Relaxed structures from a DFT study of the aqueous cleavage of the Si-H bond of SiH(SiH3)2-H (a cluster model of silicon) by water; 4 further explicit waters

They can include metastable forms and fragments. Learned potentials proposed many of the starting structures.

The reactants' complex (18 H, 5 O and 3 Si atoms, singlet), relaxed in B3LYP-D4 in a continuum of water:
26
pbc="F F F"
Si 0.396 -2.463 -1.935
Si -0.598 -0.341 -1.812
Si 0.938 1.32 -2.437
H -1.095 -0.089 -0.437
O -2.254 -0.185 2.393
O 1.923 -0.329 1.202
O -0.215 -1.903 1.805
O 1.072 2.258 1.199
O -1.655 2.246 1.299
H 0.759 -2.768 -3.345
H -0.525 -3.525 -1.45
H 1.637 -2.502 -1.117
H -1.765 -0.293 -2.738
H 1.242 1.195 -3.888
H 0.398 2.683 -2.189
H 2.209 1.166 -1.683
H -1.531 -0.83 2.182
H -3.056 -0.572 2.011
H 2.308 -0.501 0.33
H 1.629 0.617 1.177
H 0.58 -1.355 1.576
H 0.056 -2.434 2.569
H 1.365 2.722 1.998
H -1.996 2.252 0.392
H 0.081 2.276 1.24
H -1.903 1.356 1.659

The products' complex (18 H, 5 O and 3 Si atoms, singlet), relaxed in B3LYP-D4 in a continuum of water:
26
pbc="F F F"
Si 1.173 0.527 -1.887
Si 1.318 -1.057 -0.15
Si 2.722 -0.233 1.546
H -0.461 -2.527 -2.933
O -0.167 -1.403 0.525
O -2.346 1.753 -0.788
O -0.988 -0.044 2.758
O -2.303 -0.951 -0.956
O -0.743 2.3 1.36
H 0.177 0.138 -2.92
H 2.507 0.635 -2.537
H 0.805 1.865 -1.356
H 1.923 -2.302 -0.706
H 4.11 -0.116 1.023
H 2.272 1.113 1.989
H 2.737 -1.135 2.729
H -0.677 -0.626 2.023
H -0.98 -1.284 -0.054
H -1.773 1.979 -0.011
H -3.221 2.11 -0.569
H -0.626 -3.244 -2.736
H -0.363 -0.192 3.483
H -2.133 -1.191 -1.88
H -0.782 1.49 1.927
H -2.362 0.041 -0.946
H 0.179 2.354 1.066

An intermediate (18 H, 5 O and 3 Si atoms, singlet), relaxed in B3LYP-D4 in a continuum of water:
26
pbc="F F F"
Si -0.452 2.039 -0.012
Si -1.55 0.682 -1.581
Si -0.378 0.183 -3.553
H -1.985 2.041 -2.285
O -1.02 -0.93 -0.667
O 1.564 -1.285 -0.332
O -1.249 -1.101 1.953
O 1.263 -1.404 2.186
O 2.314 0.751 3.199
H 0.387 1.403 1.045
H -1.441 2.897 0.709
H 0.44 2.981 -0.751
H -2.979 0.258 -1.433
H -1.294 0.17 -4.734
H 0.377 -1.106 -3.603
H 0.618 1.263 -3.825
H -1.257 -1.049 0.944
H -1.423 -1.717 -1.067
H 1.847 -2.109 -0.756
H 0.582 -1.18 -0.549
H -1.775 -1.882 2.183
H 0.23 -1.305 2.198
H 1.662 -0.571 2.607
H 1.494 -1.387 1.173
H 2.17 0.847 4.154
H 1.856 1.51 2.8
